Relaxed surfaces of PbSb2Te4 (R-3m)

Miller indices refer to the conventional cell with roughly a = 4.3 Å, c = 45.0 Å. A slab's termination, or an adsorbate's site, needn't be the most stable one. Unless it was free, the lattice is the bulk crystal's, which may come from another functional.

A (0001) slab (PbSb2Te4), relaxed in r2SCAN:
7
Lattice="4.3865 0 0 -2.1932 3.7988 0 0 0 25.6179" pbc="T T F"
Te 0 0 7.221
Sb 0 2.533 8.845
Te 2.193 1.266 10.812
Pb 0 0 12.809
Te 0 2.533 14.806
Sb 2.193 1.266 16.772
Te 0 0 18.397
